Relaxed structures: P42/mnm SnO2(100) on Cmc21 Sr2Nb2O7(010)

3 cells of SnO2(100) on 2 of Sr2Nb2O7(010), with [01-1] along [001]; the film is strained by +1.8% and −2.7% in the plane and +0.9% along its normal. The learned potential PET-MAD placed the film on the substrate, for up to three pairs of terminations. DFT then relaxed up to 6 Å on each side of the interface, with the rest of the substrate held and the rest of the film rigid, and the same atoms of each slab alone.

The interface (16 Nb, 104 O, 24 Sn and 16 Sr atoms), relaxed in r2SCAN+rVV10:
160
Lattice="0 5.7132 0 -7.9218 0 0 0 0 60.48" pbc="T T F"
O -7.919 1.044 7.398
O -3.958 1.044 7.398
O -7.919 3.892 7.776
O -3.958 3.892 7.776
Sr -5.94 2.408 8.087
Sr -1.979 2.408 8.087
Nb -7.917 5.456 8.67
Nb -3.957 5.456 8.67
O -5.94 5.666 9.052
O -1.979 5.666 9.052
O -7.92 1.749 10.079
O -3.959 1.749 10.079
O -7.92 4.607 10.623
O -3.959 4.607 10.623
Nb -7.91 2.877 11.534
Nb -3.949 2.877 11.534
Sr -5.936 0.021 11.686
Sr -1.975 0.021 11.686
O -5.94 2.993 11.768
O -1.979 2.993 11.768
O -3.961 1.424 12.875
O 0 1.424 12.875
O -3.961 4.28 13.291
O 0 4.28 13.291
O -5.941 0.142 14.386
O -1.98 0.142 14.386
Sr -5.941 2.875 14.461
Sr -1.98 2.875 14.461
Nb -3.961 0.006 14.637
Nb 0 0.006 14.637
O -3.961 1.74 15.555
O 0 1.74 15.555
O -3.961 4.558 16.058
O 0 4.558 16.058
O -5.941 2.883 17.11
O -1.98 2.883 17.11
Nb -3.961 2.689 17.412
Nb 0 2.689 17.412
O -3.961 1.18 18.424
O 0 1.18 18.424
Sr -5.941 5.352 18.58
Sr -1.98 5.352 18.58
O -3.961 3.9 18.826
O 0 3.9 18.826
O -5.941 1.043 20.666
O -1.98 1.043 20.666
Sr -3.961 2.495 20.912
Sr 0 2.495 20.912
O -5.941 4.036 21.068
O -1.98 4.036 21.068
Nb -5.941 5.546 22.08
Nb -1.98 5.546 22.08
O -3.961 0.026 22.382
O 0 0.026 22.382
O -5.941 1.701 23.435
O -1.98 1.701 23.435
O -5.941 4.597 23.937
O -1.98 4.597 23.937
Nb -5.941 2.863 24.855
Nb -1.98 2.863 24.855
Sr -3.961 0.018 25.032
Sr 0 0.018 25.032
O -3.961 2.998 25.106
O 0 2.998 25.106
O -5.941 1.424 26.201
O -1.98 1.424 26.201
O -5.941 4.28 26.617
O -1.98 4.28 26.617
O -0.006 0.226 27.678
O -3.955 0.042 27.775
Sr -3.948 2.905 27.776
Sr -0.001 2.89 27.816
Nb -5.95 0.028 27.944
Nb -1.964 0.025 27.974
O -5.877 1.769 28.823
O -2.039 1.741 28.893
O -6.155 4.552 29.338
O -1.778 4.595 29.429
O -0.025 2.567 30.424
O -3.921 3.085 30.47
Nb -5.949 2.683 30.738
Nb -1.981 2.658 30.823
Sr -0.011 5.503 31.306
O -5.796 1.073 31.523
O -2.198 1.082 31.619
Sr -4.016 5.203 31.81
O -6.111 3.97 32.012
O -1.684 3.781 32.338
O -0.61 0.174 33.73
O -6.093 2.083 33.956
O -3.681 4.196 34.005
Sn -1.696 4.343 34.541
Sn -6.942 0.527 34.893
Sn -4.394 2.52 34.869
O -2.378 2.495 35.452
O -7.686 4.396 35.588
O -5.006 0.601 35.656
O -2.384 5.412 36.23
O -7.712 1.625 36.368
O -5.074 3.498 36.448
Sn -1.676 1.442 37.125
Sn -6.99 3.398 37.223
Sn -4.258 5.251 37.181
O -3.517 1.288 38.039
O -0.934 3.169 38.056
O -6.167 5.114 38.063
O -0.892 0.31 38.655
O -6.183 2.244 38.7
O -3.524 4.138 38.691
Sn -6.957 0.518 39.566
Sn -4.316 2.422 39.566
Sn -1.675 4.326 39.566
O -5.118 0.729 40.488
O -2.477 2.633 40.488
O -7.758 4.538 40.488
O -7.758 1.682 41.041
O -5.117 3.586 41.041
O -2.477 5.49 41.041
Sn -1.675 1.471 41.963
Sn -6.956 3.375 41.963
Sn -4.315 5.279 41.963
O -3.514 1.26 42.884
O -0.873 3.165 42.884
O -6.154 5.069 42.884
O -0.874 0.307 43.437
O -6.155 2.212 43.437
O -3.514 4.116 43.437
Sn -6.957 0.518 44.359
Sn -4.316 2.422 44.359
Sn -1.675 4.326 44.359
O -5.118 0.729 45.281
O -2.477 2.633 45.281
O -7.758 4.538 45.281
O -7.758 1.682 45.834
O -5.117 3.586 45.834
O -2.477 5.49 45.834
Sn -1.675 1.471 46.756
Sn -6.956 3.375 46.756
Sn -4.315 5.279 46.756
O -3.523 1.266 47.657
O -0.882 3.17 47.657
O -6.163 5.074 47.657
O -0.883 0.317 48.247
O -6.164 2.222 48.247
O -3.524 4.126 48.247
Sn -6.95 0.514 49.145
Sn -4.31 2.418 49.145
Sn -1.669 4.323 49.145
O -5.075 0.682 50.017
O -2.434 2.587 50.017
O -7.715 4.491 50.017
O -7.677 1.574 50.716
O -5.037 3.478 50.716
O -2.396 5.383 50.716
Sn -1.704 1.522 51.572
Sn -6.985 3.426 51.572
Sn -4.344 5.33 51.572
O -3.374 1.062 52.588
O -0.733 2.967 52.588
O -6.014 4.871 52.588

The strained slab of P42/mnm SnO2(100) alone (48 O and 24 Sn atoms), relaxed in r2SCAN+rVV10:
72
Lattice="0 5.7132 0 -7.9218 0 0 0 0 32" pbc="T T F"
O -0.694 0.209 6.584
O -5.975 2.113 6.584
O -3.334 4.018 6.584
Sn -6.94 0.659 7.596
Sn -4.299 2.563 7.596
Sn -1.658 4.468 7.596
O -4.993 0.707 8.451
O -2.352 2.611 8.451
O -7.633 4.515 8.451
O -7.67 1.718 9.146
O -5.029 3.622 9.146
O -2.388 5.527 9.146
Sn -1.625 1.552 10.019
Sn -6.906 3.456 10.019
Sn -4.265 5.361 10.019
O -3.478 1.354 10.918
O -0.838 3.259 10.918
O -6.119 5.163 10.919
O -0.834 0.401 11.504
O -6.115 2.305 11.504
O -3.475 4.21 11.504
Sn -6.907 0.604 12.406
Sn -4.267 2.508 12.406
Sn -1.626 4.412 12.406
O -5.069 0.815 13.329
O -2.428 2.719 13.329
O -7.709 4.624 13.329
O -7.708 1.768 13.881
O -5.068 3.672 13.881
O -2.427 5.577 13.881
Sn -1.625 1.557 14.803
Sn -6.907 3.461 14.803
Sn -4.266 5.366 14.803
O -3.465 1.347 15.725
O -0.824 3.251 15.725
O -6.105 5.155 15.725
O -0.824 0.394 16.277
O -6.106 2.298 16.277
O -3.465 4.202 16.277
Sn -6.907 0.604 17.199
Sn -4.267 2.508 17.199
Sn -1.626 4.412 17.199
O -5.069 0.815 18.121
O -2.428 2.719 18.121
O -7.709 4.624 18.121
O -7.708 1.768 18.674
O -5.068 3.672 18.674
O -2.427 5.577 18.674
Sn -1.625 1.557 19.596
Sn -6.907 3.461 19.596
Sn -4.266 5.366 19.596
O -3.474 1.352 20.498
O -0.833 3.256 20.498
O -6.114 5.16 20.498
O -0.834 0.403 21.087
O -6.115 2.308 21.087
O -3.474 4.212 21.087
Sn -6.901 0.6 21.985
Sn -4.261 2.504 21.985
Sn -1.62 4.409 21.985
O -5.026 0.768 22.858
O -2.385 2.673 22.858
O -7.666 4.577 22.858
O -7.628 1.66 23.556
O -4.987 3.564 23.556
O -2.347 5.469 23.556
Sn -1.655 1.608 24.412
Sn -6.936 3.512 24.412
Sn -4.295 5.417 24.412
O -3.325 1.149 25.428
O -0.684 3.053 25.428
O -5.965 4.957 25.428
